Relaxed point defects in Y5Ge6 (Cmmm)

Each is one defect in a periodic cell, named by the atoms that it adds and removes. Nearby atoms may have rearranged, and its site needn't be the most stable one. Unless it was free, the lattice is the bulk crystal's, which may come from another functional.

One Y vacancy (Ge36Y29), relaxed in r2SCAN:
65
Lattice="3.9708 0 -8.5249 3.9708 0 17.0497 -9.927 -14.506 21.3122" pbc="T T T"
Y 3.974 -0.089 -4.208
Ge 1.985 -1.239 -2.131
Y 1.982 -3.34 0.012
Y 3.967 -0.019 0.001
Y 0 -5.715 2.131
Ge 0 -2.7 2.131
Ge 2.101 -1.13 2.133
Y 1.98 -3.337 4.263
Y 3.966 -0.012 4.263
Y -0.032 -5.844 6.399
Ge 3.971 -2.96 6.394
Ge 0 -2.925 6.393
Ge 2.012 -1.244 6.415
Ge 5.929 -1.244 6.372
Y -3.946 -11.168 8.518
Ge -3.942 -8.094 8.473
Ge -1.988 -6.385 8.546
Y 1.982 -3.37 8.523
Y 3.975 -0.012 8.525
Y -2.012 -8.719 10.702
Y -0.005 -5.817 10.673
Ge -0.013 -2.95 10.656
Ge 3.984 -2.95 10.657
Ge 1.985 -1.278 10.656
Ge 5.84 -1.13 10.655
Y -3.996 -11.168 12.794
Ge 0.001 -8.233 12.804
Ge -4 -8.094 12.839
Ge -2.005 -6.352 12.787
Ge 1.999 -6.385 12.78
Y 1.989 -3.37 12.789
Y 3.975 -0.019 12.786
Ge -4.449 -13.135 14.919
Ge -5.956 -10.649 14.919
Y -2.017 -8.793 14.92
Y 0 -5.833 14.919
Ge 3.971 -2.925 14.919
Y -3.997 -11.168 17.044
Ge -0.001 -8.233 17.033
Ge -3.997 -8.117 17.002
Ge 2.005 -6.352 17.05
Y 1.991 -3.337 17.049
Y 3.968 -0.089 16.995
Ge -1.999 -6.385 17.057
Ge -7.942 -13.289 19.181
Ge -3.985 -13.293 19.176
Ge -5.959 -11.596 19.193
Ge -1.985 -11.631 19.181
Y -1.985 -8.754 19.181
Y 0.005 -5.817 19.164
Y -3.971 -11.224 21.346
Ge 1.988 -6.385 21.292
Y 1.989 -3.34 21.301
Ge 0.026 -8.117 21.36
Ge -3.971 -13.34 23.443
Ge -6.039 -11.791 23.445
Ge -1.902 -11.791 23.442
Y -1.954 -8.793 23.442
Y 0.032 -5.844 23.438
Y -3.97 -11.224 25.541
Ge -3.957 -13.293 27.711
Ge -1.983 -11.596 27.694
Y -1.958 -8.719 27.66
Y -3.945 -11.168 29.843
Ge -3.493 -13.135 31.968

One Ge vacancy (Ge35Y30), relaxed in r2SCAN:
65
Lattice="3.9708 0 -8.5249 3.9708 0 17.0497 -9.927 -14.506 21.3122" pbc="T T T"
Y 1.98 -3.293 -0.058
Ge 1.988 -1.225 2.022
Y 0 -5.77 2.131
Ge 0 -2.897 2.131
Y 3.968 -0.021 4.243
Ge -1.982 -6.318 4.268
Y -1.98 -3.293 4.32
Y 1.952 -3.311 4.275
Y -1.985 -8.698 6.394
Y 0.004 -5.716 6.396
Ge 3.971 -2.994 6.394
Ge -0.082 -2.575 6.402
Ge 2.066 -1.242 6.368
Ge 5.876 -1.242 6.419
Y -3.971 -11.185 8.533
Ge -1.988 -6.318 8.519
Y 1.953 -3.325 8.493
Y 3.974 -0.021 8.544
Ge 3.973 -2.905 10.621
Y -1.987 -8.743 10.654
Y -0.007 -5.785 10.656
Ge -0.003 -2.905 10.691
Ge 1.985 -1.244 10.656
Ge 5.954 -1.225 10.766
Y -3.971 -11.185 12.779
Ge -3.969 -8.154 12.788
Ge -0.003 -8.181 12.787
Ge -1.993 -6.34 12.786
Ge 1.989 -6.344 12.782
Y 2.018 -3.325 12.819
Ge -5.956 -11.579 14.919
Y -1.994 -8.73 14.921
Y 0 -5.823 14.919
Ge 4.052 -2.575 14.911
Ge -3.97 -8.163 17.047
Ge 0.003 -8.181 17.05
Y 2.019 -3.311 17.037
Y -5.927 -14.479 17.061
Y -3.987 -11.188 17.068
Ge -1.989 -6.344 17.055
Ge 1.993 -6.34 17.051
Ge -7.942 -13.618 19.181
Ge -4.003 -13.304 19.191
Ge -6.043 -11.711 19.18
Ge -1.985 -11.675 19.181
Y -1.985 -8.751 19.181
Y 0.007 -5.785 19.181
Y -5.936 -14.481 21.303
Y -3.986 -11.198 21.303
Ge -0.001 -8.163 21.315
Ge -3.971 -13.3 23.443
Ge -1.975 -11.625 23.431
Y -1.976 -8.73 23.441
Y -0.004 -5.716 23.441
Ge -7.962 -13.278 23.453
Ge -5.966 -11.625 23.456
Y -3.956 -11.198 25.584
Ge -0.001 -8.154 25.574
Ge -3.938 -13.304 27.696
Ge -1.898 -11.711 27.707
Y -1.984 -8.743 27.708
Y -2.015 -14.479 29.826
Y -3.954 -11.188 29.818
Ge -3.95 -13.278 31.959
Y -5.976 -14.481 34.109
